Relaxed structures from a DFT study of an In dangling bond (backed by two As and one O) near the interface of HfO2 on In-terminated InAs(001)

They can include metastable forms and reference structures, such as a clean host or a free molecule. Learned potentials proposed many of the starting structures, and made any amorphous part.

A reaction's end (As40H3Hf42In48O95, net moment 1 μB), relaxed in r2SCAN:
228
Lattice="12.2171 0 0 0 12.2171 0 -0.5656 0.4822 28.2393" pbc="T T T"
O 0.876 0.741 0.04
In 12.032 2.764 0.245
In 5.896 3.259 0.213
In 8.615 6.883 0.411
In 9.283 11.906 0.456
In 2.853 0.109 0.741
In 2.753 6.524 0.767
As 10.663 7.96 1.61
As 1.203 4.629 1.714
As 7.371 4.896 1.708
As 7.351 10.787 1.79
As 10.366 1.62 1.851
As 4.56 1.676 1.93
As 4.526 8.031 1.867
As 1.299 10.686 2.033
In 11.9 6.223 3.211
In 9.02 9.281 3.249
In 2.887 3.238 3.254
In 8.85 3.293 3.275
In 5.965 0.106 3.442
In 11.995 0.132 3.369
In 5.894 6.332 3.366
In 2.891 9.273 3.514
As 1.351 1.704 4.81
As 10.438 4.727 4.828
As 4.34 4.779 4.842
As 1.266 7.671 4.838
As 7.447 1.718 4.894
As 7.486 7.816 4.853
As 10.437 10.836 4.867
As 4.416 10.845 4.978
In 12.024 3.209 6.337
In 11.998 9.277 6.337
In 2.828 0.181 6.394
In 8.957 0.156 6.412
In 5.863 3.237 6.369
In 2.802 6.235 6.418
In 8.941 6.252 6.386
In 5.965 9.304 6.438
As 4.334 1.722 7.917
As 10.524 1.67 7.889
As 7.384 4.759 7.909
As 4.378 7.768 7.898
As 10.475 7.774 7.902
As 1.331 10.791 7.87
As 1.261 4.743 7.951
As 7.475 10.829 7.979
In 8.977 3.227 9.35
In 2.862 9.285 9.434
In 12.003 12.285 9.393
In 5.862 12.372 9.394
In 2.81 3.236 9.463
In 5.872 6.28 9.473
In 11.98 6.307 9.491
In 8.988 9.25 9.506
As 7.45 1.688 10.826
As 1.255 1.652 10.901
As 4.41 10.795 10.943
As 4.29 4.816 11.004
As 10.387 4.792 10.958
As 1.311 7.829 11.03
As 10.629 10.688 11.003
As 7.397 7.768 11.053
In 8.917 12.217 12.233
In 5.986 3.299 12.308
In 2.825 12.338 12.348
In 11.897 3.182 12.368
In 2.746 6.308 12.62
In 8.922 6.277 12.627
In 5.918 9.337 12.61
In -0.03 9.33 12.782
As 4.47 1.68 13.651
As 10.212 1.676 13.737
As 1.217 4.567 14.009
As 7.673 10.77 14.008
As 7.318 4.684 14.127
As 10.558 7.661 14.202
As 4.227 7.928 14.154
As 1.525 11.06 14.219
In 5.964 12.382 15.112
In 3.065 3.158 15.226
In 11.879 0.48 15.291
In 8.523 2.736 15.495
In 11.52 5.551 15.503
In 5.541 6.076 15.458
H 6.967 8.135 15.627
In 9.478 9.503 15.858
In 3.225 9.717 15.936
O 10.073 4.15 16.128
O 3.878 4.895 16.079
H 7.417 7.734 16.08
O 11.185 10.862 16.058
O 5.129 10.824 16.219
O 6.677 1.711 16.44
O 2.739 1.712 16.624
O -0.125 2.03 16.791
O 9.427 1.723 17.185
O 1.576 9.26 17.323
O 5.619 6.326 17.638
O 10.852 8.414 17.585
O 11.791 5.397 17.69
O 8.438 6.558 17.651
Hf 10.713 3.244 17.824
O 4.135 9.054 17.812
Hf -0.222 10.168 17.758
Hf 1.47 1.723 18.04
Hf 3.871 5.299 18.08
Hf 5.676 10.378 18.161
Hf 5.844 1.83 18.273
O 4.698 3.372 18.317
O 0.813 11.964 18.308
Hf 10.243 6.742 18.507
O 7.538 11.422 18.493
O 4.911 12.302 18.499
O 2.278 3.923 18.563
O 10.118 10.912 18.599
O 2.302 6.552 18.71
Hf 9.079 0.52 18.79
O 6.988 8.915 18.843
Hf 7.069 6.825 18.985
Hf 2.589 8.687 19.092
O 0.108 3.11 19.209
O 9.753 4.619 19.152
O 7.557 2.05 19.267
Hf 0.766 5.176 19.445
O 10.033 2.143 19.644
O 2.606 1.296 19.693
O 0.484 9.641 19.692
Hf 8.644 9.985 19.717
O 2.92 10.601 19.771
O 9.021 7.795 19.867
O 11.762 6.893 19.971
O 4.363 5.126 20.062
O 7.237 5.096 20.071
Hf 3.473 3.232 20.248
O 4.359 7.924 20.188
O 5.373 10.45 20.231
Hf 8.471 3.525 20.319
O 5.051 1.908 20.436
Hf 1.245 11.529 20.421
Hf 4.26 12.13 20.464
O 11.74 12.54 20.574
O 9.004 11.87 20.73
O 2.137 4.93 20.994
Hf 11.54 2.395 21.105
O 1.847 7.878 21.117
O 10.23 9.558 21.231
Hf -0.05 8.441 21.278
O -0.293 4.559 21.387
Hf 3.46 6.525 21.417
O 6.875 7.334 21.449
Hf 5.605 8.922 21.527
O 7.672 9.785 21.69
O 1.24 2.54 21.819
O 2.671 12.185 21.84
O 5.815 12.358 21.902
O 6.971 3.311 22.027
O 9.723 3.257 21.988
O 8.876 5.878 22.041
Hf 8.879 7.982 22.009
Hf 10.572 11.533 22.079
O 0.409 10.475 22.176
O 3.739 2.948 22.289
Hf 6.903 5.327 22.325
O 5.003 5.654 22.516
Hf 5.512 1.981 22.594
O 10.857 7.467 22.647
O 11.192 1.187 22.709
Hf 10.56 5.12 22.806
O 4.205 8.091 22.785
Hf 1.415 4.487 22.887
Hf 2.325 1.475 23.229
O 5.588 10.127 23.249
Hf 7.16 11.429 23.165
O 2.734 5.896 23.32
O 9.035 12.285 23.396
O 0.085 5.663 23.83
Hf 9.836 1.967 23.977
O 8.601 8.083 23.972
O 10.836 10.642 24.04
O 4.09 1.075 24.096
O 6.7 1.078 24.086
O 11.102 3.533 24.12
O 1.02 0.441 24.349
O 1.882 3.18 24.32
O 6.86 5.368 24.339
Hf 4.531 6.162 24.436
Hf 0.72 10.608 24.375
Hf 4.26 9.276 24.57
O 9.829 5.758 24.674
O 0.386 8.601 24.692
O 2.741 10.599 24.728
Hf 10.592 7.846 24.804
O 8.385 3.047 24.876
O 7.768 10.559 24.965
O 5.764 7.835 25.062
O 3.196 7.665 25.268
O 4.141 4.551 25.421
O 10.635 0.973 25.525
Hf 11.585 4.828 25.713
Hf 7.478 8.606 25.724
Hf 9.621 11.225 25.666
Hf 7.007 1.845 25.945
Hf 8.255 4.893 25.88
O 9.715 9.151 26.045
Hf 3.918 12.272 26.002
Hf 1.351 7.387 26.102
O 5.056 10.457 26.058
O 1.375 5.355 26.179
Hf 0.341 1.02 26.294
Hf 2.539 3.684 26.293
O 11.528 6.837 26.251
O 0.195 11.124 26.317
O 2.427 1.459 26.492
O 8.222 0.512 26.644
O 0.265 3.139 26.568
O 8.101 6.778 26.606
O 5.283 1.284 26.695
O 6.91 3.662 26.961
O 10.029 4.355 26.958
H 2.89 6.726 27.413
O 1.014 8.465 27.743
O 6.926 8.914 27.663
O 10.075 11.191 27.68
O 3.496 11.5 27.852
O 3.376 4.083 27.989
In -0.416 10.018 28.176
In 5.173 10.113 28.22

A reaction's end (As40H3Hf42In48O95, net moment 1 μB), relaxed in r2SCAN:
228
Lattice="12.2171 0 0 0 12.2171 0 -0.5656 0.4822 28.2393" pbc="T T T"
O 0.872 0.739 0.041
In 12.034 2.761 0.243
In 5.898 3.257 0.209
In 8.619 6.885 0.414
In 9.29 11.903 0.45
In 2.86 0.115 0.724
In 2.759 6.524 0.763
As 10.668 7.965 1.61
As 1.207 4.63 1.712
As 7.371 4.896 1.707
As 10.367 1.619 1.849
As 7.355 10.788 1.787
As 4.563 1.676 1.928
As 4.53 8.033 1.864
As 1.306 10.69 2.023
In 11.904 6.226 3.207
In 9.023 9.285 3.248
In 2.892 3.242 3.251
In 8.852 3.293 3.27
In 5.971 0.107 3.438
In 11.999 0.13 3.36
In 5.897 6.335 3.361
In 2.892 9.275 3.505
As 1.351 1.706 4.803
As 10.44 4.729 4.822
As 4.343 4.786 4.842
As 1.268 7.677 4.836
As 7.45 1.721 4.893
As 7.487 7.818 4.851
As 10.441 10.841 4.868
As 4.42 10.845 4.972
In 12.025 3.211 6.329
In 12 9.28 6.336
In 2.831 0.183 6.381
In 8.959 0.16 6.413
In 5.871 3.246 6.364
In 2.801 6.242 6.416
In 8.944 6.255 6.38
In 5.963 9.303 6.434
As 4.332 1.732 7.901
As 10.528 1.679 7.889
As 1.259 4.747 7.948
As 7.39 4.766 7.912
As 4.372 7.777 7.903
As 10.476 7.776 7.901
As 1.336 10.799 7.866
As 7.475 10.827 7.975
In 5.857 0.163 9.37
In 8.993 3.246 9.355
In 2.864 9.302 9.441
In 12.012 12.296 9.388
In 2.806 3.234 9.452
In 5.869 6.285 9.47
In 11.977 6.307 9.49
In 8.984 9.244 9.506
As 7.452 1.692 10.795
As 1.255 1.663 10.907
As 4.396 10.837 10.941
As 4.292 4.803 10.993
As 10.404 4.796 10.982
As 1.305 7.841 11.033
As 10.634 10.692 10.984
As 7.391 7.764 11.056
In 8.926 12.238 12.198
In 5.969 3.258 12.296
In 11.918 3.185 12.401
In 2.805 12.358 12.382
In 8.879 6.236 12.64
In 2.724 6.262 12.6
In 5.918 9.371 12.58
In -0.045 9.344 12.779
As 4.478 1.668 13.687
As 10.214 1.671 13.732
As 7.704 10.771 13.95
As 4.12 8.035 14.05
As 1.24 4.566 14.055
As 7.291 4.636 14.113
As 10.543 7.65 14.177
As 1.494 11.055 14.238
In 6.001 12.354 15.121
In 11.809 0.433 15.321
In 3.188 3.251 15.27
H 6.424 7.855 15.429
In 8.523 2.723 15.49
In 11.51 5.553 15.519
In 5.811 6.199 15.624
In 9.404 9.408 15.762
O 4.021 5.034 16.046
In 3.226 9.747 15.964
O 11.062 10.796 16.04
O 10.064 4.143 16.129
O 5.136 10.822 16.232
O 6.683 1.695 16.445
O 2.74 1.772 16.605
O -0.15 2.01 16.783
H 8.207 9.372 16.999
O 9.418 1.706 17.187
O 1.57 9.267 17.314
O 10.889 8.366 17.568
O 11.781 5.381 17.69
O 8.428 6.546 17.686
Hf -0.263 10.132 17.735
Hf 10.702 3.234 17.83
O 5.633 6.323 17.78
O 4.135 9.049 17.812
Hf 1.459 1.723 18.012
Hf 3.878 5.308 18.083
Hf 5.685 10.367 18.185
Hf 5.837 1.829 18.274
O 4.687 3.373 18.279
O 0.79 11.957 18.27
O 2.274 3.932 18.548
Hf 10.241 6.731 18.505
O 7.53 11.407 18.531
O 4.91 12.296 18.492
O 10.125 10.91 18.619
O 2.295 6.552 18.702
Hf 9.078 0.505 18.8
O 6.909 8.899 19.038
Hf 7.098 6.821 19.068
Hf 2.58 8.684 19.088
O 0.107 3.101 19.199
O 9.746 4.598 19.162
O 7.55 2.036 19.273
Hf 0.764 5.176 19.441
O 10.032 2.128 19.648
O 2.588 1.29 19.67
O 0.463 9.632 19.674
Hf 8.645 9.975 19.731
O 2.902 10.604 19.746
O 9.043 7.797 19.878
O 11.763 6.88 19.975
O 4.352 5.108 20.068
O 7.237 5.068 20.116
Hf 3.451 3.231 20.245
O 4.339 7.924 20.191
O 5.333 10.47 20.245
Hf 8.469 3.5 20.332
O 5.036 1.918 20.421
Hf 1.227 11.524 20.387
Hf 4.237 12.143 20.456
O 11.731 12.538 20.57
O 8.998 11.864 20.747
O 2.128 4.936 20.993
Hf 11.541 2.39 21.102
O 1.844 7.878 21.118
O 10.228 9.557 21.246
Hf -0.053 8.438 21.273
O -0.295 4.55 21.39
Hf 3.465 6.523 21.419
O 6.887 7.316 21.464
Hf 5.619 8.921 21.496
O 7.678 9.781 21.705
O 1.247 2.541 21.803
O 2.649 12.185 21.823
O 5.811 12.368 21.892
O 9.726 3.246 21.996
O 6.977 3.291 22.05
Hf 8.884 7.978 22.026
O 8.882 5.876 22.06
Hf 10.576 11.53 22.084
O 0.408 10.471 22.167
O 3.729 2.944 22.284
Hf 6.911 5.311 22.343
O 5.01 5.636 22.517
Hf 5.504 1.979 22.597
O 11.203 1.185 22.712
O 10.863 7.465 22.654
Hf 10.566 5.115 22.811
O 4.23 8.078 22.778
Hf 1.419 4.484 22.887
Hf 2.317 1.468 23.218
O 5.588 10.129 23.229
Hf 7.158 11.428 23.151
O 2.739 5.892 23.321
O 9.039 12.283 23.409
O 0.091 5.66 23.833
Hf 9.841 1.965 23.976
O 8.609 8.074 23.985
O 10.843 10.641 24.043
O 4.081 1.07 24.089
O 6.693 1.074 24.086
O 11.107 3.531 24.126
O 1.879 3.172 24.318
O 1.024 0.436 24.351
O 6.859 5.362 24.359
Hf 4.539 6.157 24.435
Hf 0.728 10.604 24.367
Hf 4.272 9.272 24.554
O 9.836 5.752 24.684
O 0.391 8.599 24.695
O 2.749 10.593 24.715
Hf 10.6 7.842 24.812
O 8.391 3.044 24.882
O 7.767 10.552 24.955
O 5.771 7.834 25.063
O 3.203 7.664 25.261
O 4.144 4.545 25.418
O 10.638 0.97 25.527
Hf 11.593 4.825 25.717
Hf 7.482 8.605 25.725
Hf 9.618 11.223 25.656
Hf 7.008 1.841 25.942
Hf 8.262 4.889 25.889
O 9.721 9.152 26.048
O 5.061 10.455 26.049
Hf 3.92 12.266 25.992
Hf 1.362 7.384 26.099
O 1.384 5.352 26.178
Hf 0.341 1.014 26.293
Hf 2.543 3.677 26.29
O 11.538 6.834 26.257
O 0.213 11.12 26.317
O 2.43 1.451 26.502
O 8.219 0.505 26.642
O 0.274 3.137 26.57
O 8.107 6.776 26.613
O 5.28 1.283 26.687
O 6.915 3.655 26.967
O 10.038 4.35 26.967
H 2.902 6.724 27.412
O 1.024 8.463 27.742
O 6.931 8.915 27.666
O 10.083 11.194 27.672
O 3.503 11.495 27.847
O 3.377 4.077 27.988
In -0.408 10.019 28.165
In 5.177 10.114 28.212

A reaction's end (As40HHf42In48O95, net moment 1 μB), relaxed in r2SCAN:
226
Lattice="12.2171 0 0 0 12.2171 0 -0.5656 0.4822 28.2393" pbc="T T T"
O 0.876 0.736 0.039
In 12.033 2.761 0.244
In 5.897 3.252 0.213
In 8.615 6.88 0.41
In 9.284 11.903 0.454
In 2.853 0.106 0.74
In 2.756 6.522 0.766
As 10.665 7.956 1.61
As 1.207 4.625 1.715
As 7.372 4.891 1.708
As 7.354 10.783 1.791
As 10.369 1.615 1.851
As 4.561 1.67 1.931
As 4.53 8.028 1.868
As 1.299 10.681 2.033
In 11.905 6.22 3.212
In 2.891 3.235 3.258
In 8.854 3.29 3.276
In 9.024 9.277 3.251
In 5.969 0.103 3.443
In 11.998 0.128 3.371
In 5.9 6.329 3.368
In 2.895 9.271 3.514
As 1.355 1.7 4.814
As 10.444 4.723 4.829
As 4.346 4.776 4.845
As 1.272 7.668 4.839
As 7.452 1.715 4.896
As 7.492 7.812 4.858
As 10.443 10.831 4.872
As 4.421 10.842 4.98
In 12.03 3.206 6.341
In 12.007 9.274 6.342
In 2.834 0.178 6.399
In 8.961 0.153 6.415
In 5.87 3.234 6.373
In 2.809 6.233 6.42
In 8.951 6.25 6.391
In 5.97 9.302 6.441
As 4.34 1.72 7.922
As 10.531 1.665 7.892
As 7.393 4.755 7.913
As 4.384 7.767 7.902
As 10.489 7.768 7.91
As 1.34 10.787 7.878
As 1.27 4.74 7.956
As 7.479 10.828 7.985
In 8.986 3.223 9.354
In 2.874 9.283 9.446
In 12.01 12.282 9.398
In 5.866 12.371 9.404
In 2.818 3.233 9.47
In 5.879 6.278 9.475
In 11.998 6.305 9.503
In 8.997 9.246 9.506
As 7.457 1.687 10.833
As 1.264 1.646 10.907
As 4.298 4.817 11.009
As 10.404 4.781 10.96
As 1.332 7.824 11.05
As 10.635 10.683 11.007
As 4.42 10.792 10.96
As 7.409 7.764 11.054
In 8.922 12.21 12.239
In 5.992 3.3 12.313
In 11.916 3.179 12.38
In 2.825 12.332 12.365
In 2.779 6.313 12.647
In 8.935 6.266 12.619
In 5.947 9.339 12.618
In -0.029 9.325 12.789
As 4.479 1.677 13.653
As 10.216 1.675 13.735
As 1.237 4.567 14.019
As 7.69 10.762 14.027
As 7.335 4.686 14.131
As 10.566 7.642 14.197
As 4.275 7.942 14.178
As 1.513 11.054 14.232
In 5.971 12.375 15.112
In 3.089 3.161 15.233
In 11.834 0.44 15.307
In 8.524 2.727 15.493
In 11.525 5.538 15.502
In 5.59 6.094 15.485
In 9.416 9.39 15.896
In 3.222 9.722 15.939
O 10.077 4.139 16.127
O 3.913 4.905 16.069
O 11.12 10.815 16.051
O 5.121 10.83 16.222
O 6.678 1.71 16.439
O 2.745 1.713 16.624
O -0.134 2.011 16.788
O 9.425 1.71 17.183
O 1.564 9.252 17.317
O 5.618 6.342 17.644
O 8.437 6.557 17.639
O 10.838 8.398 17.577
O 11.79 5.389 17.687
Hf -0.24 10.157 17.743
Hf 10.713 3.233 17.822
O 4.127 9.055 17.812
Hf 1.465 1.712 18.03
Hf 3.871 5.298 18.074
Hf 5.671 10.377 18.161
Hf 5.841 1.827 18.271
O 4.698 3.372 18.311
O 0.8 11.953 18.293
Hf 10.236 6.724 18.506
O 7.533 11.42 18.494
O 4.906 12.3 18.498
O 2.278 3.924 18.552
O 10.11 10.903 18.604
O 2.299 6.549 18.703
Hf 9.075 0.513 18.791
O 6.979 8.915 18.856
Hf 7.079 6.83 18.98
O 9.75 4.613 19.147
Hf 2.58 8.684 19.087
O 0.109 3.103 19.204
O 7.553 2.046 19.266
Hf 0.765 5.172 19.439
O 10.029 2.14 19.641
O 2.597 1.293 19.687
O 0.471 9.634 19.684
Hf 8.637 9.982 19.723
O 2.91 10.599 19.764
O 9.018 7.788 19.864
O 11.759 6.886 19.966
O 4.359 5.124 20.055
O 7.237 5.096 20.067
Hf 3.468 3.229 20.24
O 4.35 7.924 20.187
O 5.362 10.449 20.231
Hf 8.466 3.521 20.317
O 5.045 1.905 20.43
Hf 1.233 11.521 20.413
Hf 4.25 12.128 20.461
O 11.732 12.536 20.568
O 8.996 11.868 20.733
O 2.135 4.925 20.989
Hf 11.536 2.391 21.102
O 1.841 7.874 21.112
O 10.221 9.553 21.232
Hf -0.057 8.435 21.271
O -0.296 4.555 21.383
Hf 3.456 6.522 21.412
O 6.872 7.331 21.452
Hf 5.6 8.919 21.523
O 7.666 9.782 21.691
O 1.234 2.536 21.817
O 2.66 12.18 21.834
O 5.809 12.357 21.898
O 6.966 3.307 22.022
O 9.719 3.253 21.985
O 8.873 5.874 22.04
Hf 8.873 7.977 22.01
Hf 10.568 11.528 22.079
O 0.402 10.47 22.171
O 3.732 2.943 22.282
Hf 6.899 5.324 22.321
O 4.998 5.647 22.511
Hf 5.507 1.979 22.59
O 10.854 7.462 22.645
O 11.188 1.183 22.705
Hf 10.557 5.115 22.804
O 4.203 8.086 22.784
Hf 1.412 4.482 22.883
Hf 2.32 1.47 23.224
O 5.582 10.126 23.246
Hf 7.154 11.426 23.161
O 2.73 5.894 23.316
O 9.032 12.279 23.399
O 0.082 5.658 23.828
Hf 9.834 1.963 23.976
O 8.599 8.078 23.972
O 10.834 10.639 24.039
O 4.085 1.071 24.091
O 6.695 1.076 24.083
O 11.099 3.529 24.118
O 1.016 0.437 24.346
O 1.879 3.176 24.317
O 6.857 5.365 24.336
Hf 4.527 6.159 24.431
Hf 0.718 10.604 24.372
Hf 4.258 9.273 24.568
O 9.827 5.754 24.672
O 0.383 8.597 24.692
O 2.738 10.596 24.725
Hf 10.59 7.842 24.803
O 8.382 3.043 24.873
O 7.763 10.554 24.962
O 5.761 7.831 25.061
O 3.193 7.662 25.266
O 4.137 4.547 25.414
O 10.633 0.968 25.523
Hf 11.583 4.823 25.711
Hf 7.475 8.602 25.723
Hf 9.616 11.221 25.662
Hf 7.004 1.841 25.942
Hf 8.252 4.89 25.877
O 9.712 9.148 26.043
Hf 3.916 12.269 25.999
Hf 1.349 7.383 26.101
O 5.054 10.453 26.056
O 1.373 5.351 26.179
O 11.526 6.832 26.25
Hf 0.339 1.016 26.292
Hf 2.537 3.68 26.289
O 0.197 11.12 26.316
O 2.425 1.455 26.489
O 8.218 0.508 26.643
O 0.263 3.135 26.566
O 8.098 6.774 26.605
O 5.279 1.283 26.692
O 6.908 3.659 26.959
O 10.027 4.351 26.956
H 2.891 6.721 27.412
O 1.014 8.461 27.743
O 6.926 8.911 27.662
O 10.075 11.188 27.676
O 3.497 11.498 27.851
O 3.378 4.073 27.984
In -0.416 10.016 28.173
In 5.173 10.112 28.219

A reaction's end (As40H3Hf42In48O95, net moment 1 μB), relaxed in HSE06:
228
Lattice="12.2171 0 0 0 12.2171 0 -0.5656 0.4822 28.2393" pbc="T T T"
O 0.907 0.751 0.046
In 5.902 3.29 0.231
In 12.052 2.768 0.258
In 8.609 6.891 0.415
In 9.295 11.895 0.464
In 2.859 0.108 0.771
In 2.734 6.54 0.78
As 10.653 7.964 1.628
As 1.207 4.633 1.74
As 7.38 4.904 1.729
As 7.356 10.788 1.799
As 10.381 1.615 1.853
As 4.562 1.692 1.936
As 4.521 8.032 1.873
As 1.3 10.694 2.056
In 11.892 6.227 3.223
In 2.89 3.238 3.276
In 8.861 3.286 3.279
In 9.014 9.279 3.265
In 5.965 0.116 3.44
In 11.993 0.136 3.389
In 5.89 6.335 3.374
In 2.894 9.272 3.524
As 1.353 1.702 4.825
As 10.442 4.723 4.836
As 1.269 7.671 4.844
As 7.454 1.715 4.895
As 4.346 4.779 4.854
As 7.482 7.812 4.863
As 10.439 10.832 4.876
As 4.423 10.847 4.977
In 12.027 3.207 6.346
In 12.003 9.275 6.342
In 2.836 0.177 6.398
In 8.959 0.153 6.415
In 5.872 3.233 6.371
In 2.805 6.236 6.421
In 8.944 6.249 6.389
In 5.965 9.304 6.439
As 4.344 1.717 7.918
As 10.527 1.665 7.891
As 7.392 4.753 7.911
As 4.384 7.766 7.899
As 10.481 7.769 7.903
As 1.336 10.79 7.871
As 1.269 4.739 7.952
As 7.479 10.825 7.978
In 8.981 3.221 9.351
In 2.869 9.285 9.429
In 12.008 12.283 9.392
In 5.87 12.366 9.395
In 2.819 3.231 9.459
In 5.878 6.274 9.469
In 11.985 6.3 9.488
In 8.993 9.246 9.502
As 7.457 1.681 10.824
As 1.265 1.647 10.895
As 4.415 10.791 10.94
As 4.3 4.809 10.999
As 10.395 4.783 10.954
As 1.322 7.823 11.017
As 7.406 7.761 11.046
As 10.63 10.687 10.997
In 8.922 12.214 12.233
In 5.987 3.283 12.302
In 2.83 12.333 12.345
In 11.909 3.176 12.359
In 2.76 6.312 12.608
In 8.927 6.266 12.618
In 5.925 9.329 12.595
In -0.019 9.324 12.759
As 4.472 1.672 13.648
As 10.225 1.67 13.729
As 1.231 4.57 13.989
As 7.666 10.769 13.996
As 7.319 4.672 14.114
As 4.242 7.924 14.149
As 10.581 7.645 14.177
As 1.526 11.048 14.206
In 5.962 12.376 15.114
In 3.07 3.161 15.212
In 11.887 0.471 15.282
In 8.54 2.741 15.48
In 11.539 5.544 15.491
In 5.546 6.063 15.453
H 7.025 8.094 15.572
In 9.499 9.501 15.809
In 3.229 9.71 15.933
H 7.467 7.693 16.039
O 10.098 4.147 16.105
O 3.891 4.885 16.072
O 11.194 10.862 16.051
O 5.118 10.83 16.22
O 6.669 1.701 16.433
O 2.709 1.734 16.606
O -0.138 2.001 16.797
O 9.409 1.749 17.183
O 1.581 9.276 17.32
O 5.629 6.318 17.628
O 8.447 6.57 17.645
O 10.86 8.418 17.583
O 11.792 5.405 17.68
Hf 10.714 3.25 17.814
O 4.131 9.061 17.809
Hf -0.226 10.168 17.756
Hf 1.464 1.725 18.039
Hf 3.876 5.299 18.075
Hf 5.672 10.38 18.163
Hf 5.847 1.83 18.269
O 4.702 3.373 18.326
O 0.813 11.966 18.324
Hf 10.25 6.749 18.499
O 7.54 11.421 18.49
O 4.917 12.304 18.502
O 2.284 3.931 18.562
O 10.113 10.917 18.587
O 2.307 6.555 18.699
Hf 9.075 0.525 18.782
O 6.987 8.919 18.837
Hf 7.081 6.833 18.977
O 9.748 4.616 19.133
Hf 2.589 8.695 19.092
O 0.108 3.118 19.2
O 7.558 2.051 19.261
Hf 0.775 5.183 19.437
O 10.035 2.144 19.636
O 2.614 1.315 19.686
O 0.485 9.641 19.689
Hf 8.643 9.992 19.714
O 2.919 10.605 19.778
O 9.017 7.8 19.862
O 11.759 6.889 19.965
O 4.358 5.139 20.054
O 7.247 5.107 20.071
Hf 3.487 3.237 20.237
O 4.347 7.939 20.197
O 5.372 10.455 20.231
Hf 8.471 3.529 20.309
O 5.058 1.904 20.434
Hf 1.239 11.525 20.422
Hf 4.258 12.136 20.464
O 11.745 12.544 20.591
O 9.013 11.869 20.714
O 2.138 4.924 20.988
Hf 11.534 2.401 21.103
O 1.837 7.874 21.104
O 10.222 9.558 21.228
Hf -0.057 8.444 21.271
O -0.292 4.56 21.391
Hf 3.456 6.529 21.415
O 6.871 7.341 21.449
Hf 5.601 8.928 21.531
O 7.667 9.789 21.69
O 1.219 2.541 21.842
O 2.662 12.196 21.831
O 5.804 12.358 21.915
O 6.964 3.317 22.02
O 9.719 3.27 21.974
O 8.871 5.888 22.048
Hf 8.871 7.986 22.006
Hf 10.566 11.535 22.08
O 0.396 10.467 22.175
O 3.733 2.929 22.278
Hf 6.899 5.332 22.32
O 4.999 5.657 22.515
Hf 5.511 1.98 22.597
O 10.853 7.476 22.647
O 11.159 1.195 22.701
Hf 10.552 5.119 22.806
O 4.204 8.088 22.791
Hf 1.409 4.486 22.879
Hf 2.325 1.478 23.233
Hf 7.145 11.429 23.186
O 2.726 5.903 23.305
O 5.581 10.122 23.256
O 9.023 12.275 23.395
O 0.074 5.65 23.827
Hf 9.828 1.96 23.989
O 8.599 8.089 23.97
O 10.833 10.649 24.049
O 4.088 1.077 24.098
O 6.699 1.083 24.092
O 11.074 3.536 24.124
O 1.011 0.442 24.349
O 1.878 3.187 24.319
O 6.866 5.364 24.334
Hf 4.515 6.174 24.427
Hf 0.71 10.615 24.386
Hf 4.251 9.275 24.578
O 9.824 5.762 24.676
O 0.374 8.608 24.707
O 2.734 10.602 24.727
Hf 10.584 7.848 24.801
O 8.378 3.038 24.894
O 7.755 10.559 24.981
O 5.753 7.838 25.066
O 3.182 7.668 25.274
O 4.126 4.566 25.41
O 10.633 0.963 25.526
Hf 11.573 4.829 25.714
Hf 7.476 8.596 25.729
Hf 9.614 11.219 25.676
Hf 8.249 4.89 25.88
Hf 7.004 1.838 25.962
O 9.694 9.146 26.042
Hf 3.903 12.273 26.01
Hf 1.336 7.39 26.113
O 5.027 10.448 26.077
O 1.363 5.358 26.183
O 11.524 6.837 26.243
Hf 0.347 1.027 26.298
Hf 2.539 3.696 26.288
O 0.207 11.133 26.329
O 2.424 1.472 26.469
O 0.253 3.143 26.578
O 8.087 6.771 26.62
O 8.226 0.511 26.664
O 5.285 1.261 26.691
O 6.899 3.655 26.971
O 10.023 4.362 26.958
H 2.868 6.724 27.427
O 6.916 8.908 27.666
O 10.082 11.18 27.687
O 0.99 8.462 27.76
O 3.496 11.519 27.87
O 3.396 4.078 27.977
In -0.402 10.037 28.197
In 5.174 10.122 28.228
